Relaxed structures: Fm-3m Pb(110) on P63/mmc Ti3Al(0001)

8 cells of Pb(110) on 5 of Ti3Al(0001), with [001] along [1-100]; the film is strained by +2.2% and +0.2% in the plane and −1.2% along its normal. The learned potential PET-MAD placed the film on the substrate, for up to three pairs of terminations. DFT then relaxed up to 6 Å on each side of the interface, with the rest of the substrate held and the rest of the film rigid, and the same atoms of each slab alone.

The interface (Al25Pb56Ti75), relaxed in r2SCAN+rVV10:
156
Lattice="0 9.9428 0 -14.3512 -4.9714 0 0 0 35.84" pbc="T T F"
Al -8.615 -1.66 7.073
Al -11.485 3.312 7.073
Al -5.745 3.312 7.073
Al -0.004 3.312 7.073
Al -2.874 8.283 7.073
Ti -12.834 -4.098 7.179
Ti -11.484 -1.764 7.176
Ti -5.744 -1.764 7.176
Ti -13.007 0.877 7.172
Ti -9.964 0.874 7.179
Ti -7.267 0.877 7.172
Ti -4.223 0.874 7.179
Ti -1.526 0.877 7.172
Ti -8.614 3.208 7.176
Ti -2.873 3.208 7.176
Ti -10.137 5.848 7.172
Ti -7.094 5.845 7.179
Ti -4.396 5.848 7.172
Ti -1.353 5.845 7.179
Ti -0.003 8.179 7.176
Ti -14.35 -3.287 9.402
Ti -12.936 -0.84 9.401
Ti -10.024 -0.838 9.403
Ti -7.195 -0.84 9.401
Ti -4.283 -0.839 9.403
Ti -11.479 1.684 9.402
Ti -5.739 1.684 9.402
Ti -12.894 4.133 9.403
Ti -10.065 4.131 9.401
Ti -7.153 4.133 9.403
Ti -4.325 4.131 9.401
Ti -1.413 4.133 9.403
Ti -8.609 6.656 9.402
Ti -2.869 6.656 9.402
Ti -1.455 9.102 9.401
Al -11.48 -3.313 9.458
Al -8.61 1.658 9.458
Al -2.869 1.658 9.458
Al -5.74 6.63 9.458
Al 0.001 6.629 9.458
Ti -12.886 -4.126 11.743
Ti -11.481 -1.692 11.743
Al -8.611 -1.657 11.743
Ti -5.74 -1.692 11.743
Ti -12.946 0.846 11.743
Ti -10.016 0.846 11.743
Ti -7.205 0.846 11.743
Ti -4.276 0.846 11.743
Ti -1.465 0.846 11.743
Al -11.481 3.314 11.743
Ti -8.611 3.28 11.743
Al -5.74 3.314 11.743
Ti -2.87 3.28 11.743
Al 0 3.314 11.743
Ti -10.076 5.817 11.743
Ti -7.146 5.817 11.743
Ti -4.335 5.817 11.743
Ti -1.405 5.817 11.743
Al -2.87 8.286 11.743
Ti 0 8.251 11.743
Al -11.479 -3.311 14.047
Ti -7.179 -0.843 14.042
Ti -8.608 6.613 14.047
Al -5.734 6.631 14.05
Ti -12.908 -0.838 14.058
Ti -10.036 -0.834 14.052
Ti -4.306 -0.834 14.064
Al -8.608 1.647 14.062
Al -14.345 1.655 14.066
Ti -11.465 1.679 14.081
Ti -5.746 1.688 14.085
Al -2.873 1.66 14.055
Ti -0.003 1.672 14.052
Ti -12.897 4.131 14.075
Ti -10.07 4.127 14.065
Ti -7.147 4.129 14.082
Ti -4.331 4.13 14.084
Ti -1.428 4.149 14.057
Ti -2.858 6.64 14.062
Ti -1.439 9.115 14.052
Al -8.609 -1.693 16.159
Al -14.342 -1.64 16.169
Al -2.874 8.306 16.18
Ti -12.899 -4.098 16.33
Ti -7.195 0.786 16.346
Ti -4.288 0.858 16.35
Ti -1.457 0.865 16.349
Al -11.511 3.337 16.282
Ti -8.617 3.292 16.333
Al -5.717 3.328 16.338
Ti -2.847 3.293 16.343
Ti -10.081 5.797 16.329
Ti -7.138 5.816 16.334
Ti -4.311 5.853 16.339
Ti -11.462 -1.696 16.362
Ti -5.76 -1.69 16.362
Ti -12.908 0.84 16.362
Ti -10.002 0.805 16.378
Ti -1.406 5.835 16.394
Ti -0.025 8.263 16.352
Pb -7.146 2.387 18.788
Pb -10.276 2.582 18.756
Pb -11.476 -3.414 18.881
Pb -8.521 -1.099 18.854
Pb -0.059 0.088 18.892
Pb -14.101 1.72 18.887
Pb -2.991 1.7 18.872
Pb -0.112 3.323 18.925
Pb -2.835 4.966 18.936
Pb -5.698 6.523 18.88
Pb -2.617 8.145 18.933
Pb -8.578 5.299 19.012
Pb -11.536 -0.235 19.088
Pb -5.497 -0.237 19.092
Pb -5.083 3.68 20.684
Pb -12.274 3.779 20.729
Pb -10.34 0.966 21.978
Pb -6.942 0.966 21.972
Pb -10.287 6.222 21.99
Pb -6.832 6.21 21.994
Pb -14.044 1.127 22.087
Pb -3.201 1.151 22.072
Pb -3.03 6.172 22.119
Pb -14.227 -3.719 22.15
Pb -12.209 -1.325 23.8
Pb -8.621 -1.325 23.8
Pb -5.034 -1.325 23.8
Pb -12.209 3.647 23.8
Pb -8.621 3.647 23.8
Pb -5.034 3.647 23.8
Pb -1.446 3.647 23.8
Pb -1.446 8.618 23.8
Pb -13.998 -3.809 25.52
Pb -13.998 1.163 25.52
Pb -10.41 1.163 25.52
Pb -6.823 1.163 25.52
Pb -3.235 1.163 25.52
Pb -10.41 6.134 25.52
Pb -6.823 6.134 25.52
Pb -3.235 6.134 25.52
Pb -12.217 -1.329 27.343
Pb -8.629 -1.329 27.343
Pb -5.041 -1.329 27.343
Pb -12.217 3.642 27.343
Pb -8.629 3.642 27.343
Pb -5.041 3.642 27.343
Pb -1.453 3.642 27.343
Pb -1.453 8.614 27.343
Pb -14.008 -3.812 28.792
Pb -14.008 1.159 28.792
Pb -10.42 1.159 28.792
Pb -6.832 1.159 28.792
Pb -3.244 1.159 28.792
Pb -10.42 6.13 28.792
Pb -6.832 6.131 28.792
Pb -3.244 6.13 28.792

The strained slab of Fm-3m Pb(110) alone (Pb56), relaxed in r2SCAN+rVV10:
56
Lattice="0 9.9428 0 -14.3512 -4.9714 0 0 0 23.04" pbc="T T F"
Pb -14.013 -3.813 6.565
Pb -14.013 1.159 6.565
Pb -10.425 1.159 6.565
Pb -6.837 1.159 6.565
Pb -3.25 1.159 6.565
Pb -10.425 6.13 6.565
Pb -6.837 6.13 6.565
Pb -3.25 6.13 6.565
Pb -12.217 -1.328 7.949
Pb -8.629 -1.328 7.949
Pb -5.041 -1.328 7.949
Pb -12.217 3.643 7.949
Pb -8.629 3.643 7.949
Pb -5.041 3.643 7.949
Pb -1.453 3.643 7.949
Pb -1.453 8.614 7.949
Pb -14.005 -3.812 9.778
Pb -14.005 1.159 9.778
Pb -10.418 1.159 9.778
Pb -6.83 1.159 9.778
Pb -3.242 1.159 9.778
Pb -10.418 6.131 9.778
Pb -6.83 6.131 9.778
Pb -3.242 6.131 9.778
Pb -12.213 -1.327 11.536
Pb -8.625 -1.327 11.536
Pb -5.037 -1.327 11.536
Pb -12.213 3.644 11.536
Pb -8.625 3.644 11.536
Pb -5.037 3.644 11.536
Pb -1.45 3.644 11.536
Pb -1.45 8.616 11.536
Pb -14.002 -3.811 13.255
Pb -14.002 1.16 13.255
Pb -10.414 1.16 13.255
Pb -6.826 1.16 13.255
Pb -3.239 1.16 13.255
Pb -10.414 6.132 13.255
Pb -6.826 6.132 13.255
Pb -3.239 6.132 13.255
Pb -12.221 -1.332 15.078
Pb -8.633 -1.332 15.078
Pb -5.045 -1.332 15.078
Pb -12.221 3.64 15.078
Pb -8.633 3.64 15.078
Pb -5.045 3.64 15.078
Pb -1.457 3.64 15.078
Pb -1.457 8.611 15.078
Pb -14.011 -3.815 16.527
Pb -14.011 1.157 16.527
Pb -10.424 1.157 16.527
Pb -6.836 1.157 16.527
Pb -3.248 1.157 16.527
Pb -10.424 6.128 16.527
Pb -6.836 6.128 16.527
Pb -3.248 6.128 16.527
